Relaxed crystal structures

HgBe3Te4 (I-42m), relaxed in r2SCAN+rVV10:
{"group": "I-42m", "cell": {"a": 5.872, "c": 11.615}, "sites": [["Hg", "2a", 0, 0, 0], ["Be", "2b", 0, 0, 0.5], ["Be", "4d", 0, 0.5, 0.25], ["Te", "8i", 0.2751, 0.2751, 0.135]]}

HgBe4Te5 (P-4m2), relaxed in r2SCAN+rVV10:
{"group": "P-4m2", "cell": {"a": 4.073, "c": 29.669}, "sites": [["Hg", "2g", 0, 0.5, 0.0635], ["Be", "2g", 0, 0.5, 0.827], ["Be", "2g", 0, 0.5, 0.2667], ["Be", "2g", 0, 0.5, 0.64], ["Be", "2g", 0, 0.5, 0.4533], ["Te", "1a", 0, 0, 0], ["Te", "2f", 0.5, 0.5, 0.1276], ["Te", "2e", 0, 0, 0.22], ["Te", "2f", 0.5, 0.5, 0.3134], ["Te", "2e", 0, 0, 0.4067], ["Te", "1c", 0.5, 0.5, 0.5]]}

HgBe3Te4 (P-43m), relaxed in r2SCAN+rVV10:
{"group": "P-43m", "cell": {"a": 5.87}, "sites": [["Hg", "1a", 0, 0, 0], ["Be", "3c", 0, 0.5, 0.5], ["Te", "4e", 0.2691, 0.2691, 0.2691]]}

HgBe4Te5 (C222), relaxed in r2SCAN+rVV10:
{"group": "C222", "cell": {"a": 5.819, "b": 29.068, "c": 5.821}, "sites": [["Hg", "4g", 0, 0.1034, 0], ["Be", "2b", 0, 0.5, 0], ["Be", "2d", 0, 0, 0.5], ["Be", "4h", 0, 0.6003, 0.5], ["Be", "4g", 0, 0.7015, 0], ["Be", "4h", 0, 0.2034, 0.5], ["Te", "8l", 0.2676, 0.0469, 0.7329], ["Te", "8l", 0.2733, 0.1561, 0.2764], ["Te", "4k", 0.25, 0.25, 0.7603]]}

HgBe3Te4 (Pmn21), relaxed in r2SCAN+rVV10:
{"group": "Pmn2_1", "cell": {"a": 8.247, "b": 7.111, "c": 6.809}, "sites": [["Hg", "2a", 0, 0.164, 0], ["Be", "2a", 0, 0.8205, 0.49], ["Be", "4b", 0.2493, 0.3368, 0.4891], ["Te", "2a", 0, 0.1565, 0.407], ["Te", "2a", 0, 0.7961, 0.8503], ["Te", "4b", 0.2724, 0.3482, 0.8495]]}

HgBe3Te4 (P63mc), relaxed in r2SCAN+rVV10:
{"group": "P6_3mc", "cell": {"a": 8.249, "c": 6.82}, "sites": [["Hg", "2b", "1/3", "2/3", 0], ["Be", "6c", 0.8381, 0.1619, 0.9837], ["Te", "2b", "1/3", "2/3", 0.4032], ["Te", "6c", 0.1537, 0.8463, 0.8447]]}

HgBe3Te4 (P63mc), relaxed in r2SCAN:
{"group": "P6_3mc", "cell": {"a": 8.289, "c": 6.845}, "sites": [["Hg", "2b", "1/3", "2/3", 0], ["Be", "6c", 0.8382, 0.1618, 0.9846], ["Te", "2b", "1/3", "2/3", 0.4038], ["Te", "6c", 0.1536, 0.8464, 0.8457]]}
